Tetragonal Co4Ga from first principles

The starting structure is a guess, made by putting other elements into a known structure and scaling its cell.

How was it computed?
The geometry is from PBEsol (VASP, 450 eV cutoff) under symmetry constraints. Single-point runs followed with the hybrid HSE06 (our DFT code). Values from the machine-learned potential MACE-MPA-0 follow a separate relaxation.

Computing times, on virtual CPUs of a shared Intel Xeon server
Method | k-points | One run
PBEsol (VASP) | 12×12×12 | not given
TM (VASP) | 12×12×12 | not given
r2SCAN (our DFT code) | 12×12×12 | 95 s on 2 CPUs
HSE06 (our DFT code) | 10×10×10 | 4 min on 12 CPUs
MACE-MPA-0 | n/a | 5.7 s on 1 CPU
PBEsol+DMFT (w2dynamics) | 14×14×14 | not given
One run is the wall time to compute the 5-atom cell from scratch, at fixed geometry with those k-points, plus any analysis of its bands, orbitals and charges, which differs between methods. DMFT's k-points and times are for primitive cells, which can have fewer atoms, and one run covers its bands and all the iterations of its loop.

The anisotropy is the energy with the spins across an axis, as a mean over such directions, less that with them along it. Here that axis is the crystal's main axis of symmetry. It is the spin-orbit part alone, with no dipolar or shape energy, for a perfectly ordered crystal at 0 K, from the magnetic force theorem on a finer k-mesh than the one listed (in the first method, 21×21×21). In tests on 17 metals, PBEsol gave the measured sign for 16, but came within a factor of two for only 10. HSE06 tends to make a metal's bands too wide and its moments too large, so a GGA is often nearer to measurement. Bulk Co4Ga was computed with parallel spins. At its relaxed geometry under PBEsol, one antiparallel start ends about 55 meV per magnetic atom higher, and no other order was tried.

Where are the atoms?
Tetragonal, I4/m (No. 87), with a = 5.546 Å, c = 3.518 Å
Co 8h (0.196, 0.405, 0)
Ga 2a (0, 0, 0)

What does the calculation predict?
Method | Formation energy (eV/atom) | Spin moment per atom (μB) | Volume per atom (Å³) | Magnetocrystalline anisotropy (positive for an easy axis), in meV/atom
PBEsol | −0.088 | 1.04 | 10.82 | 0.101
HSE06 | n/a | 1.31 | n/a | n/a
MACE-MPA-0 | −0.076 | n/a | 11.46 | n/a

It has no band gap in PBEsol, and the states at the Fermi level are mainly Co d. It has none in HSE06 either. Dynamical mean-field theory (PBEsol+DMFT in w2dynamics; U = 7.3 eV and J = 0.88 eV on Co d) describes the paramagnet at 600 K. Such results depend on U and J. The paramagnet is a Fermi liquid. It has a mass enhancement of 1.9 and no large unscreened d moment.

What is known of its stability?
At 0 K, PBEsol in our DFT code finds no imaginary vibration at the zone centre.